Relaxed structures from a DFT study of Mo at the Σ5 (001) twist grain boundary in fcc Rh

They can include metastable forms and reference structures, such as a clean host or a free molecule. Learned potentials proposed many of the starting structures, and made any amorphous part.

A slab (MoRh149), relaxed in r2SCAN with the first 20 atoms held:
150
Lattice="6.0093 6.0093 0 -6.0093 6.0093 0 0 0 39.71" pbc="T T F"
Rh 0.605 3.029 19.661
Rh -1.831 4.188 19.656
Rh 4.178 4.187 19.656
Rh -4.195 5.39 19.652
Rh 1.814 5.39 19.652
Rh -3.036 7.826 19.664
Rh 2.973 7.825 19.664
Rh 0.605 9.038 19.661
Rh -0.605 6.606 19.913
Rh 5.404 6.606 19.913
Rh -3.582 3.59 21.702
Rh 2.427 3.589 21.702
Rh -1.147 4.804 21.945
Rh -2.357 7.175 21.948
Rh 3.652 7.175 21.948
Rh -1.147 10.813 21.945
Rh 0.012 2.368 21.956
Rh -4.791 6.016 21.954
Rh 1.218 6.016 21.954
Rh 0.012 8.377 21.956
Rh 1.191 1.201 6.488
Rh -1.213 2.403 6.488
Rh 2.393 3.605 6.489
Rh -0.011 4.807 6.488
Rh -2.414 6.009 6.488
Rh 3.595 6.009 6.488
Rh 1.191 7.21 6.488
Rh -1.213 8.412 6.488
Rh 2.393 9.614 6.489
Rh -0.011 10.816 6.488
Rh 0.591 3.003 8.31
Rh -1.814 4.206 8.31
Rh 4.196 4.206 8.31
Rh -4.217 5.407 8.31
Rh 1.792 5.407 8.31
Rh -0.612 6.609 8.31
Rh 5.398 6.609 8.31
Rh -3.015 7.811 8.31
Rh 2.994 7.811 8.31
Rh 0.591 9.013 8.31
Rh 1.191 1.2 10.217
Rh -1.212 2.403 10.217
Rh 2.393 3.605 10.216
Rh -0.012 4.806 10.217
Rh -2.414 6.01 10.217
Rh 3.596 6.01 10.217
Rh 1.191 7.209 10.217
Rh -1.212 8.412 10.217
Rh 2.393 9.614 10.216
Rh -0.011 10.816 10.217
Rh 0.59 3.004 12.125
Rh -1.813 4.206 12.125
Rh 4.197 4.206 12.125
Rh -4.217 5.408 12.125
Rh 1.792 5.409 12.125
Rh -0.612 6.609 12.13
Rh 5.398 6.609 12.13
Rh -3.015 7.81 12.125
Rh 2.994 7.81 12.125
Rh 0.59 9.013 12.125
Rh 1.192 1.207 14.024
Rh -1.218 2.403 14.024
Rh 2.393 3.605 14.021
Rh -0.005 4.807 14.024
Rh -2.414 6.002 14.024
Rh 3.595 6.002 14.024
Rh 1.192 7.217 14.024
Rh -1.218 8.412 14.024
Rh 2.393 9.614 14.021
Rh -0.005 10.817 14.024
Rh 0.582 3.001 15.923
Rh -1.805 4.207 15.922
Rh 4.204 4.207 15.922
Rh -4.219 5.416 15.924
Rh 1.791 5.416 15.924
Rh -0.612 6.61 15.922
Rh 5.398 6.61 15.922
Rh -3.013 7.804 15.924
Rh 2.996 7.804 15.923
Rh 0.582 9.011 15.923
Rh 1.179 1.198 17.841
Rh -1.208 2.391 17.84
Rh 2.392 3.603 17.8
Rh -0.015 4.819 17.837
Rh -2.4 6.013 17.839
Rh 3.61 6.013 17.839
Rh 1.179 7.207 17.842
Rh -1.208 8.4 17.84
Rh 2.392 9.613 17.8
Rh -0.015 10.829 17.837
Rh -0.57 0.582 23.807
Rh -1.782 2.992 23.773
Rh 0.645 4.186 23.771
Rh -2.976 5.379 23.77
Rh 3.032 5.382 23.772
Rh -0.57 6.591 23.809
Rh -4.171 7.806 23.776
Rh 1.838 7.809 23.773
Rh -1.785 9.001 23.771
Rh 0.642 10.195 23.774
Rh 0.033 2.394 25.685
Rh -3.573 3.589 25.685
Rh 2.436 3.589 25.685
Rh -1.173 4.783 25.688
Rh -4.768 5.989 25.685
Rh 1.241 5.989 25.688
Rh -2.379 7.196 25.688
Rh 3.63 7.197 25.685
Rh 0.033 8.403 25.688
Rh -1.174 10.792 25.685
Rh -0.569 0.584 27.59
Rh -1.778 2.97 27.571
Rh 0.632 4.199 27.586
Rh -2.964 5.392 27.587
Rh 3.054 5.385 27.571
Rh -0.569 6.593 27.582
Rh -4.193 7.801 27.571
Rh 1.825 7.795 27.587
Rh -1.771 8.987 27.586
Rh 0.639 10.217 27.572
Rh 0.039 2.39 29.493
Rh -3.574 3.588 29.49
Rh 2.435 3.588 29.49
Rh -1.163 4.806 29.503
Rh -4.772 5.985 29.493
Rh 1.218 6 29.505
Rh -2.357 7.187 29.505
Rh 3.633 7.202 29.493
Rh 0.024 8.38 29.504
Rh -1.178 10.796 29.493
Rh -0.569 0.584 31.391
Rh -1.748 3.004 31.394
Rh 0.633 4.207 31.393
Rh -2.955 5.39 31.394
Rh 3.02 5.413 31.394
Rh -4.159 7.773 31.395
Rh 1.817 7.796 31.394
Rh -1.772 8.979 31.393
Rh 0.61 10.182 31.394
Mo -0.569 6.593 31.505
Rh 0.057 2.374 33.21
Rh -3.574 3.588 33.212
Rh 2.435 3.588 33.212
Rh -1.162 4.785 33.234
Rh -4.79 5.966 33.209
Rh 1.238 6.001 33.236
Rh -2.376 7.186 33.236
Rh 3.651 7.22 33.209
Rh 0.023 8.401 33.234
Rh -1.196 10.813 33.21
